Relaxed structures from a DFT study of an O vacancy near the interface of SiO2 on 4H-SiC(11-20)

They can include metastable forms and reference structures, such as a clean host or a free molecule. Learned potentials proposed many of the starting structures, and made any amorphous part.

A periodic cell (C80H4O56Si106, charge +1, net moment 1 μB), relaxed in r2SCAN:
246
Lattice="10.6618 0 0 0 10.0772 0 0.455 0.5969 26.1351" pbc="T T T"
C 8.11 2.123 0.515
Si 2.803 0.171 0.609
C 2.828 2.094 0.57
C 6.418 9.53 0.621
Si 8.121 0.222 0.71
Si 1.021 2.645 0.746
Si 4.572 5.204 0.712
C 4.55 7.092 0.659
C 10.044 7.23 0.736
Si 6.343 7.634 0.661
C 1.081 9.526 0.746
Si 6.334 2.734 0.757
C 0.933 4.542 0.767
C 6.337 4.606 0.804
Si 9.92 5.361 0.772
Si 1.168 7.68 0.885
Si 9.021 2.74 2.125
Si 0.123 0.184 2.217
Si 5.446 0.163 2.158
C 0.121 2.068 2.247
Si 3.698 2.682 2.171
C 3.684 4.566 2.234
C 7.267 7.118 2.223
Si 3.716 7.727 2.244
Si 9.043 7.782 2.228
C 3.67 9.631 2.189
C 9.013 9.669 2.227
C 5.462 2.051 2.251
C 9.025 4.631 2.26
Si 1.909 5.175 2.276
Si 7.247 5.234 2.297
C 1.979 7.046 2.369
Si 2.799 0.181 3.74
C 2.793 2.073 3.732
C 8.132 2.1 3.715
C 6.353 9.628 3.724
Si 8.125 0.208 3.753
Si 1.011 2.693 3.78
Si 6.349 2.695 3.774
C 1.014 4.574 3.812
C 6.346 4.585 3.808
Si 4.574 5.213 3.774
Si 9.907 5.225 3.797
C 4.607 7.112 3.774
C 9.912 7.127 3.782
Si 1.032 7.732 3.819
Si 6.375 7.744 3.762
C 1.025 9.622 3.76
Si 0.13 0.181 5.302
Si 5.46 0.18 5.28
C 0.125 2.072 5.318
C 5.46 2.072 5.312
Si 3.681 2.697 5.282
Si 9.014 2.707 5.283
C 3.683 4.586 5.314
C 9.015 4.593 5.328
Si 1.909 5.217 5.33
Si 7.239 5.222 5.328
C 1.918 7.112 5.348
C 7.249 7.117 5.311
Si 3.695 7.737 5.304
Si 9.02 7.747 5.313
C 3.685 9.626 5.29
C 9.01 9.637 5.298
Si 2.794 0.181 6.83
Si 8.123 0.186 6.836
C 2.791 2.075 6.829
C 8.122 2.08 6.835
Si 6.345 2.701 6.846
Si 4.574 5.22 6.847
C 4.58 7.114 6.843
Si 6.354 7.741 6.842
C 1.016 9.629 6.848
C 6.347 9.629 6.832
Si 1.014 2.7 6.852
C 1.018 4.588 6.87
C 6.348 4.589 6.866
Si 9.906 5.224 6.856
C 9.909 7.12 6.856
Si 1.024 7.741 6.866
C 5.452 2.076 8.392
C 10.782 2.079 8.402
Si 3.674 2.7 8.366
Si 9.008 2.705 8.377
C 3.684 4.588 8.39
C 9.015 4.592 8.395
Si 1.909 5.222 8.399
Si 7.241 5.224 8.391
C 1.913 7.117 8.402
C 7.244 7.117 8.386
Si 3.689 7.739 8.373
Si 9.019 7.743 8.388
C 3.679 9.627 8.377
C 9.009 9.632 8.382
Si 5.455 10.258 8.374
Si 10.785 10.263 8.386
C 2.778 2.072 9.901
C 8.112 2.079 9.926
Si 1.004 2.706 9.941
Si 6.34 2.704 9.926
C 1.022 4.592 9.946
C 6.353 4.59 9.939
Si 4.577 5.221 9.921
Si 9.91 5.225 9.922
C 4.584 7.112 9.904
C 9.914 7.119 9.929
Si 1.024 7.744 9.932
Si 6.359 7.74 9.919
C 1.006 9.636 9.934
C 6.341 9.63 9.922
Si 2.784 10.256 9.912
Si 8.117 10.26 9.918
Si 3.657 2.699 11.422
Si 3.694 7.728 11.428
C 5.432 2.078 11.48
C 10.763 2.095 11.513
Si 8.993 2.709 11.458
C 3.688 4.579 11.464
C 9.027 4.594 11.465
Si 1.919 5.228 11.478
Si 7.252 5.223 11.464
C 1.919 7.12 11.468
C 7.272 7.117 11.459
Si 9.043 7.749 11.468
C 3.671 9.619 11.458
C 9 9.637 11.46
Si 5.436 10.26 11.455
Si 10.775 10.273 11.475
C 2.729 2.052 12.912
C 4.64 7.055 12.905
C 8.067 2.057 13.007
Si 6.322 2.71 13.007
C 6.367 4.583 13.031
Si 4.589 5.178 13.003
Si 9.941 5.249 12.982
C 9.938 7.131 13.023
Si 6.379 7.747 12.975
Si 1.059 7.762 13.017
C 0.989 9.637 13.015
C 6.303 9.64 12.994
Si 8.084 10.236 12.996
Si 2.754 10.251 12.983
Si 1.002 2.746 13.058
C 1.074 4.641 13.057
Si 3.532 2.631 14.431
Si 3.844 7.692 14.399
Si 8.966 2.748 14.45
C 9.031 4.626 14.492
Si 7.285 5.313 14.513
C 2.064 7.236 14.539
C 7.24 7.176 14.549
C 3.704 9.555 14.488
C 8.979 9.572 14.485
Si 10.694 10.229 14.524
C 5.343 2.042 14.601
C 10.715 2.049 14.582
C 3.718 4.516 14.596
Si 1.978 5.351 14.608
Si 9.008 7.715 14.559
Si 5.465 10.218 14.581
H 8.492 9.959 15.388
H 2.87 2.1 15.639
O 4.717 7.268 15.739
O 0.956 5.082 15.84
O 3.057 9.519 15.796
O 5.496 2.695 15.85
O 6.436 4.992 15.875
Si 10.007 5.321 15.943
O 9.685 6.932 15.883
O 0.56 9.482 15.879
O 6.171 9.479 15.859
O 8.449 2.341 15.967
O 0.339 2.453 15.977
Si 4.974 4.312 15.995
Si 6.243 7.83 16.027
Si 1.787 8.428 15.986
Si 9.688 2.793 16.95
O 9.601 4.412 17.235
O 4.355 4.599 17.43
O 1.726 7.622 17.365
O 6.71 7.542 17.549
O 9.709 1.998 18.314
Si 4.589 4.308 19.003
Si 1.662 7.837 18.976
Si 6.82 8.161 19.081
O 8.261 8.974 19.117
O 0.356 8.769 19.229
O 3.919 2.903 19.33
O 6.163 4.263 19.327
O 3.152 8.37 19.314
O 4.339 0.458 19.676
O 1.465 6.474 19.839
Si 4.587 8.947 19.843
Si 9.387 2.068 19.899
O 3.873 5.468 19.851
Si 9.639 9.156 19.997
O 7.855 2.461 20.148
O 7.047 7.058 20.245
O 1.845 1.723 20.261
Si 3.472 1.677 20.258
O 9.693 0.613 20.473
O 10.339 3.127 20.643
Si 6.93 3.676 20.634
Si 2.541 5.674 20.76
Si 1.149 2.838 21.236
O 1.938 4.257 21.227
O 7.77 4.854 21.331
O 9.623 8.335 21.379
O 4.682 8.524 21.411
O 5.855 3.208 21.721
Si 7.138 6.295 21.672
O 3.75 1.791 21.843
O 3.021 6.542 22.047
O 5.641 6.229 22.297
Si 4.418 7.287 22.422
Si 5.044 2.217 22.685
O 1.074 2.281 22.764
O 8.079 6.957 22.811
Si 8.956 8.313 22.842
O 5.913 0.915 23.005
O 7.976 9.55 23.153
Si 7.203 0.652 23.937
O 8.093 2.013 23.93
O 4.396 7.886 23.916
O 4.588 2.947 24.038
O 10.055 3.755 24.012
O 10.133 8.272 23.962
Si 0.879 3.126 24.127
O 2.239 4.026 24.313
O 7.601 4.552 24.43
Si 8.663 3.3 24.731
Si 3.65 3.686 25.106
Si 3.958 8.357 25.381
Si 10.3 8.979 25.398
O 6.475 10.48 25.395
O 4.31 5.119 25.53
Si 7.772 5.797 25.49
O 7.457 7.425 25.473
O 0.965 9.961 25.525
O 3.87 9.997 25.476
O 9.146 10.114 25.526
O 0.773 2.46 25.61
H 6.018 2.883 25.736
O 9.384 5.649 25.667
O 2.47 7.75 25.708
H 1.913 5.538 26.031

A periodic cell (C80H4O56Si106, charge +2), relaxed in r2SCAN:
246
Lattice="10.6618 0 0 0 10.0772 0 0.455 0.5969 26.1351" pbc="T T T"
C 8.103 2.126 0.514
Si 2.802 0.182 0.602
C 2.822 2.1 0.567
C 6.411 9.534 0.613
Si 8.12 0.23 0.708
Si 1.015 2.648 0.736
Si 4.564 5.208 0.704
C 4.543 7.096 0.657
C 10.038 7.233 0.737
Si 6.337 7.633 0.656
C 1.074 9.532 0.739
Si 6.328 2.738 0.75
C 0.925 4.545 0.765
C 6.33 4.61 0.799
Si 9.911 5.362 0.767
Si 1.161 7.676 0.885
Si 9.015 2.741 2.122
Si 0.117 0.187 2.223
Si 5.444 0.169 2.156
C 0.116 2.069 2.244
C 5.456 2.055 2.249
Si 3.691 2.686 2.166
C 3.677 4.57 2.233
C 7.263 7.121 2.221
Si 3.714 7.73 2.241
Si 9.037 7.782 2.23
C 3.665 9.634 2.186
C 9.008 9.671 2.228
C 9.019 4.632 2.259
Si 1.901 5.177 2.271
Si 7.238 5.236 2.291
C 1.976 7.05 2.37
Si 2.799 0.185 3.742
C 2.789 2.075 3.732
C 8.128 2.101 3.715
C 6.349 9.629 3.721
Si 8.12 0.21 3.756
Si 1.008 2.695 3.778
Si 6.344 2.698 3.771
C 1.009 4.575 3.811
C 6.341 4.586 3.807
Si 4.568 5.216 3.77
Si 9.902 5.226 3.794
C 4.603 7.114 3.772
C 9.909 7.127 3.781
Si 1.03 7.733 3.822
Si 6.372 7.745 3.762
C 1.023 9.623 3.758
Si 0.128 0.184 5.306
Si 5.458 0.181 5.283
C 0.122 2.072 5.318
C 5.457 2.072 5.311
Si 3.679 2.699 5.281
Si 9.011 2.708 5.282
C 3.681 4.587 5.314
C 9.011 4.593 5.328
Si 1.907 5.218 5.329
Si 7.235 5.223 5.325
C 1.917 7.112 5.348
C 7.247 7.118 5.31
Si 3.695 7.738 5.306
Si 9.018 7.746 5.315
C 3.684 9.626 5.289
C 9.009 9.637 5.297
Si 2.794 0.181 6.834
Si 8.123 0.186 6.841
C 2.79 2.075 6.829
C 8.121 2.078 6.835
Si 6.345 2.702 6.845
Si 4.573 5.222 6.847
C 4.58 7.114 6.842
Si 6.355 7.74 6.844
C 1.017 9.629 6.847
C 6.348 9.628 6.831
Si 1.014 2.702 6.852
C 1.017 4.588 6.87
C 6.348 4.588 6.865
Si 9.905 5.225 6.855
C 9.909 7.119 6.854
Si 1.024 7.74 6.868
C 5.453 2.074 8.392
C 10.782 2.078 8.401
Si 3.676 2.701 8.365
Si 9.01 2.706 8.376
C 3.685 4.587 8.39
C 9.016 4.591 8.394
Si 1.911 5.223 8.399
Si 7.243 5.225 8.391
C 1.915 7.117 8.402
C 7.246 7.117 8.386
Si 3.691 7.738 8.376
Si 9.021 7.742 8.39
C 3.682 9.626 8.376
C 9.011 9.631 8.382
Si 5.456 10.257 8.377
Si 10.786 10.263 8.389
C 2.78 2.071 9.901
C 8.114 2.077 9.925
Si 1.007 2.708 9.939
Si 6.343 2.705 9.925
C 1.024 4.591 9.945
C 6.355 4.589 9.939
Si 4.58 5.221 9.922
Si 9.913 5.226 9.923
C 4.587 7.111 9.904
C 9.917 7.118 9.928
Si 1.027 7.743 9.935
Si 6.362 7.739 9.921
C 1.01 9.635 9.933
C 6.344 9.629 9.921
Si 2.786 10.255 9.915
Si 8.119 10.259 9.921
Si 3.66 2.7 11.421
Si 3.698 7.726 11.431
C 5.436 2.076 11.481
C 10.767 2.094 11.512
Si 8.997 2.711 11.457
C 3.692 4.577 11.465
C 9.031 4.593 11.464
Si 1.924 5.228 11.479
Si 7.257 5.224 11.465
C 1.923 7.119 11.468
C 7.275 7.117 11.459
Si 9.047 7.748 11.47
C 3.675 9.617 11.458
C 9.004 9.636 11.46
Si 5.44 10.259 11.458
Si 10.778 10.272 11.477
C 2.733 2.05 12.914
C 4.644 7.054 12.907
C 8.072 2.055 13.008
Si 6.327 2.71 13.006
C 6.373 4.582 13.031
Si 4.594 5.177 13.006
Si 9.946 5.25 12.985
C 9.942 7.132 13.023
Si 6.385 7.745 12.978
Si 1.065 7.759 13.02
C 0.993 9.635 13.014
C 6.307 9.638 12.994
Si 2.759 10.249 12.985
Si 8.089 10.236 12.999
Si 1.007 2.748 13.056
C 1.079 4.639 13.057
Si 3.537 2.629 14.435
Si 3.852 7.687 14.404
Si 8.97 2.75 14.453
C 9.037 4.627 14.492
Si 7.292 5.313 14.516
C 2.07 7.236 14.541
C 3.706 9.555 14.492
C 8.983 9.573 14.487
Si 10.701 10.226 14.527
C 5.346 2.038 14.607
C 10.721 2.047 14.586
C 3.724 4.513 14.597
Si 1.986 5.348 14.612
C 7.245 7.176 14.551
Si 9.015 7.713 14.563
Si 5.474 10.215 14.586
H 8.499 9.961 15.391
H 2.873 2.096 15.641
O 4.723 7.266 15.742
O 5.508 2.695 15.848
O 0.963 5.079 15.841
O 3.063 9.521 15.794
O 6.442 4.991 15.874
Si 10.014 5.32 15.948
O 9.694 6.931 15.883
O 0.567 9.481 15.88
O 6.179 9.475 15.861
O 8.455 2.339 15.965
O 0.343 2.449 15.972
Si 4.98 4.311 16.002
Si 6.249 7.827 16.035
Si 1.792 8.428 15.994
Si 9.691 2.791 16.956
O 9.607 4.409 17.235
O 4.358 4.599 17.431
O 1.733 7.619 17.368
O 6.715 7.535 17.553
O 9.713 1.991 18.313
Si 4.588 4.308 19.007
Si 1.664 7.836 18.982
Si 6.822 8.16 19.086
O 8.262 8.973 19.116
O 0.357 8.768 19.227
O 3.917 2.902 19.327
O 6.163 4.264 19.329
O 3.153 8.37 19.317
O 4.343 0.458 19.68
O 1.464 6.474 19.843
Si 4.589 8.946 19.845
Si 9.387 2.064 19.899
O 3.872 5.468 19.853
Si 9.64 9.155 19.996
O 7.854 2.459 20.143
O 1.843 1.72 20.256
Si 3.47 1.675 20.253
O 7.049 7.059 20.253
O 9.693 0.61 20.476
O 10.337 3.126 20.642
Si 6.932 3.674 20.632
Si 2.54 5.672 20.762
Si 1.148 2.837 21.23
O 1.937 4.254 21.23
O 7.772 4.85 21.335
O 9.621 8.332 21.378
O 4.684 8.522 21.413
O 5.861 3.204 21.724
Si 7.139 6.291 21.676
O 3.743 1.797 21.84
O 3.022 6.537 22.052
O 5.644 6.227 22.305
Si 4.418 7.284 22.419
Si 5.038 2.217 22.679
O 1.069 2.279 22.761
O 8.081 6.95 22.82
Si 8.955 8.308 22.837
O 5.901 0.911 23.007
O 7.974 9.543 23.16
Si 7.195 0.65 23.926
O 8.087 2.008 23.933
O 4.394 7.885 23.917
O 4.585 2.946 24.037
O 10.049 3.758 24.011
O 10.133 8.272 23.962
Si 0.873 3.126 24.117
O 2.23 4.03 24.314
O 7.592 4.55 24.428
Si 8.656 3.301 24.719
Si 3.644 3.691 25.095
Si 3.952 8.361 25.373
Si 10.291 8.974 25.395
O 6.474 10.483 25.395
O 4.302 5.123 25.527
Si 7.765 5.801 25.478
O 7.452 7.43 25.472
O 0.959 9.968 25.536
O 3.863 10.001 25.474
O 9.151 10.119 25.531
O 0.767 2.461 25.605
H 6.013 2.879 25.731
O 9.376 5.654 25.663
O 2.461 7.757 25.708
H 1.903 5.541 26.027

A periodic cell (C80H4O56Si106, charge +1, net moment 1 μB), relaxed in r2SCAN:
246
Lattice="10.6618 0 0 0 10.0772 0 0.455 0.5969 26.1351" pbc="T T T"
C 8.111 2.121 0.516
Si 2.81 0.153 0.613
C 2.835 2.08 0.573
C 6.419 9.526 0.613
Si 8.121 0.218 0.709
Si 4.574 5.196 0.734
C 4.557 7.081 0.678
C 10.046 7.224 0.74
Si 6.347 7.629 0.667
Si 1.027 2.637 0.769
Si 6.336 2.726 0.771
C 0.938 4.533 0.774
C 6.339 4.598 0.814
Si 9.925 5.353 0.785
C 1.089 9.517 0.752
Si 1.171 7.672 0.897
Si 9.026 2.735 2.136
Si 0.128 0.177 2.223
Si 5.448 0.155 2.163
Si 3.702 2.672 2.185
C 3.687 4.555 2.245
C 7.27 7.113 2.223
Si 9.045 7.776 2.237
C 3.675 9.622 2.192
C 9.014 9.664 2.223
C 5.466 2.042 2.257
C 0.125 2.06 2.259
C 9.029 4.626 2.266
Si 1.913 5.166 2.29
Si 7.251 5.228 2.31
Si 3.719 7.719 2.262
C 1.982 7.037 2.376
Si 2.799 0.173 3.747
C 2.795 2.064 3.737
C 8.135 2.094 3.717
C 6.357 9.621 3.724
Si 8.127 0.201 3.757
Si 1.014 2.686 3.794
Si 6.353 2.688 3.784
C 1.016 4.567 3.817
C 6.35 4.578 3.813
Si 4.578 5.204 3.787
Si 9.91 5.219 3.807
C 4.611 7.104 3.782
C 9.914 7.121 3.785
Si 1.034 7.725 3.827
Si 6.378 7.738 3.768
C 1.026 9.614 3.763
Si 0.131 0.174 5.308
Si 5.462 0.173 5.285
C 0.127 2.065 5.324
C 5.463 2.066 5.315
Si 3.684 2.689 5.291
Si 9.017 2.7 5.291
C 3.686 4.579 5.319
C 9.017 4.586 5.331
Si 1.912 5.209 5.34
Si 7.242 5.214 5.337
C 7.251 7.111 5.313
Si 3.697 7.73 5.312
Si 9.021 7.74 5.318
C 3.687 9.619 5.291
C 9.011 9.631 5.299
C 1.919 7.104 5.351
Si 2.795 0.174 6.835
Si 8.124 0.179 6.839
C 2.793 2.068 6.832
C 8.124 2.073 6.837
C 4.581 7.107 6.846
Si 6.355 7.734 6.845
C 6.348 9.622 6.833
Si 1.015 2.692 6.861
Si 6.347 2.693 6.854
C 1.019 4.581 6.873
C 6.35 4.582 6.868
Si 4.576 5.212 6.855
Si 9.907 5.216 6.862
C 9.91 7.113 6.857
Si 1.024 7.734 6.871
C 1.017 9.622 6.851
C 5.455 2.07 8.395
C 10.784 2.072 8.404
Si 3.677 2.692 8.373
Si 9.009 2.697 8.384
C 3.685 4.58 8.392
C 9.016 4.585 8.395
Si 1.91 5.214 8.404
Si 7.241 5.215 8.398
C 1.913 7.11 8.404
C 7.245 7.111 8.386
Si 3.689 7.732 8.376
Si 9.019 7.737 8.39
C 3.679 9.62 8.378
C 9.009 9.625 8.383
Si 5.455 10.253 8.377
Si 10.786 10.256 8.389
C 2.782 2.065 9.905
C 8.114 2.073 9.927
Si 1.007 2.696 9.946
Si 6.338 2.695 9.937
C 1.022 4.584 9.947
C 6.353 4.584 9.94
Si 4.577 5.211 9.925
Si 9.909 5.216 9.925
C 4.583 7.105 9.903
C 9.913 7.112 9.93
Si 1.023 7.737 9.932
Si 6.357 7.736 9.915
C 1.006 9.628 9.936
C 6.339 9.625 9.923
Si 2.784 10.25 9.915
Si 8.116 10.255 9.918
Si 3.661 2.688 11.433
Si 3.692 7.722 11.424
C 5.438 2.075 11.484
C 10.765 2.088 11.51
Si 8.996 2.699 11.462
C 3.687 4.57 11.463
C 9.025 4.587 11.463
Si 1.92 5.217 11.478
Si 7.249 5.215 11.467
C 1.917 7.112 11.466
C 7.27 7.112 11.453
Si 9.039 7.744 11.464
C 3.669 9.611 11.459
C 8.998 9.63 11.462
Si 5.433 10.261 11.456
Si 10.773 10.266 11.475
C 2.728 2.043 12.917
C 4.636 7.045 12.9
C 8.075 2.056 13.002
Si 6.321 2.696 13.038
C 6.367 4.58 13.03
Si 4.585 5.167 13
Si 9.939 5.237 12.975
C 9.936 7.121 13.022
Si 1.056 7.753 13.012
Si 6.367 7.753 12.951
C 0.987 9.627 13.018
C 6.294 9.641 12.999
Si 2.753 10.243 12.988
Si 8.076 10.237 12.991
Si 1.01 2.731 13.053
C 1.069 4.629 13.056
Si 3.554 2.605 14.441
Si 8.968 2.734 14.446
Si 3.823 7.692 14.378
C 9.024 4.618 14.491
Si 7.275 5.306 14.503
C 2.052 7.217 14.535
C 7.243 7.173 14.518
Si 9.006 7.717 14.541
C 3.707 9.533 14.484
C 8.976 9.57 14.481
Si 10.691 10.223 14.52
C 10.717 2.045 14.576
C 5.345 2.055 14.573
C 3.711 4.51 14.587
Si 1.977 5.335 14.599
Si 5.431 10.24 14.581
H 8.485 9.958 15.38
H 2.868 2.096 15.644
O 4.709 7.263 15.731
O 0.946 5.088 15.838
O 3.044 9.49 15.812
O 5.48 2.726 15.878
O 6.425 5.046 15.883
Si 10 5.32 15.921
O 9.643 6.93 15.9
Si 6.223 7.834 15.925
O 0.542 9.463 15.884
O 6.17 9.473 15.858
O 8.467 2.338 15.982
O 0.361 2.464 15.97
Si 4.975 4.311 15.973
Si 1.775 8.413 15.963
Si 9.718 2.81 16.93
O 9.598 4.428 17.238
O 4.337 4.68 17.402
O 1.669 7.593 17.355
O 6.725 7.522 17.506
O 9.792 2.032 18.314
Si 4.539 4.327 18.949
Si 7.471 7.746 18.854
Si 1.68 7.75 18.949
O 8.765 8.624 18.886
O 4.026 2.835 19.204
O 6.103 4.413 19.341
O 3.187 8.152 19.352
O 0.629 8.92 19.361
O 1.346 6.433 19.843
O 4.074 10.475 19.815
Si 9.329 2.089 19.85
O 3.714 5.339 19.871
O 7.799 2.542 19.983
Si 9.865 9.159 20.034
O 7.005 7.186 20.227
Si 3.419 1.8 20.251
O 1.799 1.894 20.252
O 9.496 0.585 20.382
Si 6.926 3.749 20.571
Si 3.556 9.145 20.581
O 10.216 3.077 20.748
Si 2.432 5.66 20.793
O 7.822 4.949 21.192
Si 1.049 2.875 21.314
O 1.749 4.33 21.365
O 9.692 8.357 21.399
O 4.731 8.472 21.468
Si 7.144 6.32 21.669
O 3.761 2.032 21.81
O 5.971 3.275 21.752
O 3.002 6.545 22.039
O 5.649 6.185 22.246
Si 4.419 7.224 22.47
Si 5.081 2.311 22.683
O 1.047 2.232 22.803
O 8.07 7.022 22.761
Si 8.968 8.367 22.854
O 5.888 0.959 22.981
O 7.976 9.599 23.113
Si 7.18 0.682 23.926
O 8.073 2.038 23.923
O 4.634 3.011 24.046
O 10.061 3.748 24.021
O 4.417 7.791 23.964
O 10.128 8.284 23.969
Si 0.877 3.104 24.163
O 2.248 3.991 24.314
O 7.613 4.574 24.417
Si 8.661 3.309 24.746
Si 3.657 3.685 25.13
Si 3.962 8.328 25.413
Si 10.304 8.983 25.419
O 6.47 10.47 25.376
O 4.298 5.127 25.547
Si 7.775 5.793 25.513
O 7.455 7.418 25.467
O 0.97 9.956 25.524
O 3.874 9.969 25.473
O 9.147 10.117 25.516
O 0.766 2.448 25.639
H 6.025 2.88 25.744
O 9.388 5.642 25.676
O 2.467 7.733 25.715
H 1.92 5.53 26.04

A periodic cell (C80H4O56Si106, charge +1, net moment 1 μB), relaxed in r2SCAN:
246
Lattice="10.6618 0 0 0 10.0772 0 0.455 0.5969 26.1351" pbc="T T T"
C 8.11 2.125 0.519
Si 2.803 0.158 0.621
C 2.829 2.082 0.578
C 6.418 9.528 0.612
Si 8.12 0.221 0.715
Si 4.572 5.191 0.726
C 4.552 7.081 0.671
Si 6.345 7.632 0.666
Si 1.023 2.643 0.778
Si 6.333 2.73 0.768
C 0.934 4.537 0.778
C 6.337 4.601 0.812
Si 9.92 5.356 0.791
C 10.041 7.226 0.752
C 1.083 9.52 0.757
Si 1.164 7.676 0.906
Si 9.021 2.74 2.143
Si 0.124 0.181 2.229
Si 5.445 0.159 2.163
Si 3.698 2.676 2.188
C 3.682 4.559 2.24
C 7.264 7.116 2.224
Si 9.039 7.78 2.244
C 3.671 9.625 2.194
C 9.011 9.668 2.228
C 5.463 2.047 2.255
C 0.119 2.065 2.265
C 9.025 4.63 2.27
Si 1.909 5.17 2.294
Si 7.246 5.232 2.312
Si 3.715 7.721 2.264
C 1.979 7.041 2.381
C 2.791 2.07 3.738
C 8.13 2.099 3.72
C 6.352 9.627 3.724
Si 2.796 0.178 3.751
Si 8.123 0.206 3.761
Si 1.009 2.691 3.8
Si 6.348 2.693 3.785
C 1.012 4.572 3.82
C 6.345 4.583 3.814
Si 4.573 5.209 3.787
Si 9.905 5.224 3.812
C 4.606 7.109 3.782
C 9.909 7.126 3.79
Si 1.029 7.73 3.833
Si 6.373 7.743 3.771
C 1.022 9.619 3.767
Si 0.126 0.181 5.313
Si 5.457 0.179 5.287
C 0.122 2.071 5.328
C 5.458 2.072 5.316
Si 3.679 2.695 5.295
Si 9.011 2.706 5.296
C 3.681 4.585 5.32
C 9.012 4.593 5.334
Si 1.907 5.215 5.344
Si 7.236 5.221 5.34
C 7.246 7.117 5.315
Si 3.692 7.736 5.316
Si 9.016 7.747 5.324
C 3.682 9.625 5.294
C 9.006 9.638 5.302
C 1.915 7.111 5.355
Si 2.79 0.182 6.84
Si 8.119 0.187 6.844
C 2.787 2.076 6.835
C 8.118 2.081 6.839
C 4.576 7.115 6.849
Si 6.35 7.742 6.85
C 6.343 9.63 6.835
Si 1.01 2.7 6.866
Si 6.341 2.701 6.858
C 1.014 4.588 6.876
C 6.345 4.59 6.87
Si 4.571 5.22 6.859
Si 9.902 5.224 6.867
C 9.904 7.121 6.861
Si 1.019 7.742 6.876
C 1.012 9.63 6.854
C 5.449 2.079 8.396
C 10.778 2.081 8.408
Si 3.671 2.701 8.378
Si 9.003 2.706 8.388
C 3.679 4.59 8.395
C 9.01 4.594 8.398
Si 1.905 5.223 8.409
Si 7.235 5.225 8.402
C 1.908 7.119 8.407
C 7.239 7.12 8.389
Si 3.684 7.741 8.382
Si 9.013 7.746 8.394
C 3.674 9.629 8.382
C 9.003 9.634 8.386
Si 5.45 10.262 8.38
Si 10.78 10.265 8.394
C 2.775 2.075 9.908
C 8.107 2.083 9.929
Si 6.332 2.705 9.941
C 1.016 4.594 9.95
C 6.347 4.594 9.943
Si 4.571 5.221 9.93
Si 9.903 5.227 9.929
C 4.577 7.115 9.909
C 9.908 7.122 9.932
Si 1.017 7.747 9.937
Si 6.352 7.746 9.922
C 0.999 9.639 9.939
C 6.332 9.635 9.925
Si 2.778 10.26 9.92
Si 8.109 10.265 9.922
Si 1.001 2.707 9.952
Si 3.654 2.699 11.437
Si 3.687 7.733 11.434
C 5.43 2.087 11.487
C 10.757 2.099 11.515
Si 8.988 2.711 11.465
C 3.681 4.582 11.467
C 9.019 4.599 11.465
Si 1.914 5.229 11.482
Si 7.242 5.228 11.473
C 1.912 7.123 11.469
C 7.263 7.125 11.458
Si 9.033 7.755 11.468
C 3.662 9.623 11.464
C 8.99 9.641 11.463
Si 5.427 10.272 11.46
Si 10.765 10.277 11.479
C 2.718 2.055 12.92
C 4.631 7.058 12.911
C 8.066 2.069 13.002
Si 6.313 2.711 13.042
C 6.361 4.595 13.035
Si 4.58 5.182 13.006
Si 9.931 5.251 12.978
C 9.932 7.134 13.021
Si 1.051 7.764 13.013
Si 6.364 7.764 12.966
C 0.979 9.639 13.021
C 6.286 9.653 12.998
Si 8.065 10.249 12.993
Si 2.744 10.254 12.994
Si 1.001 2.744 13.061
C 1.062 4.641 13.059
Si 3.546 2.617 14.441
Si 8.956 2.751 14.445
Si 3.834 7.703 14.401
C 9.016 4.633 14.492
Si 7.266 5.328 14.512
C 2.052 7.227 14.536
C 7.236 7.191 14.532
Si 8.997 7.728 14.542
C 3.698 9.545 14.491
C 8.966 9.582 14.48
Si 10.675 10.24 14.518
C 5.334 2.068 14.57
C 10.703 2.058 14.584
C 3.703 4.523 14.591
Si 1.969 5.346 14.601
Si 5.423 10.253 14.581
H 8.473 9.964 15.382
H 2.855 2.107 15.641
O 0.943 5.091 15.842
O 4.722 7.292 15.753
O 3.031 9.497 15.825
O 5.457 2.727 15.885
O 6.417 5.043 15.887
Si 9.995 5.331 15.924
O 9.659 6.943 15.888
Si 1.754 8.428 15.942
O 0.531 9.485 15.883
O 6.163 9.509 15.852
O 8.44 2.356 15.975
O 0.336 2.458 15.989
Si 4.968 4.317 15.974
Si 6.25 7.867 15.99
Si 9.683 2.82 16.935
O 9.594 4.436 17.235
O 1.616 7.605 17.34
O 4.323 4.658 17.413
O 6.767 7.623 17.525
O 9.711 2.056 18.326
Si 7.823 7.287 18.727
Si 4.564 4.286 18.945
Si 1.671 7.684 18.922
O 8.942 8.48 18.879
O 3.999 2.807 19.221
O 3.284 7.949 19.223
O 6.128 4.314 19.309
O 0.805 8.909 19.511
O 3.944 10.431 19.603
O 1.39 6.356 19.799
Si 9.308 2.039 19.878
O 3.773 5.292 19.912
Si 9.922 9.089 20.02
O 7.782 2.471 20.13
Si 4.007 8.977 20.126
Si 3.384 1.763 20.235
O 7.029 7.285 20.189
O 1.779 1.829 20.284
O 9.563 0.533 20.351
Si 6.91 3.73 20.607
O 10.21 3.044 20.758
Si 2.458 5.602 20.783
O 7.764 4.958 21.205
Si 1.029 2.837 21.331
O 1.788 4.27 21.358
O 9.793 8.348 21.436
O 4.585 8.593 21.511
Si 7.147 6.402 21.57
O 5.863 3.298 21.741
O 3.823 1.778 21.771
O 2.978 6.563 22.001
O 5.635 6.292 22.172
Si 4.376 7.233 22.478
Si 5.082 2.248 22.674
O 8.066 7.03 22.73
O 1.061 2.219 22.826
Si 9.001 8.346 22.844
O 5.959 0.947 22.97
O 8.032 9.6 23.112
Si 7.24 0.672 23.934
O 8.11 2.041 23.927
O 4.378 7.825 23.949
O 4.561 2.934 24.017
O 10.07 3.763 24.021
O 10.129 8.25 23.997
Si 0.877 3.11 24.176
O 2.242 4.005 24.321
O 7.613 4.572 24.421
Si 8.672 3.319 24.753
Si 3.651 3.668 25.128
Si 3.951 8.341 25.424
Si 10.297 8.977 25.428
O 6.486 10.472 25.368
O 4.32 5.104 25.527
Si 7.773 5.796 25.511
O 7.45 7.421 25.464
O 0.962 9.956 25.53
O 3.871 9.98 25.476
O 9.142 10.116 25.52
O 0.763 2.452 25.648
H 6.021 2.888 25.737
O 9.385 5.644 25.68
O 2.46 7.74 25.719
H 1.916 5.531 26.044
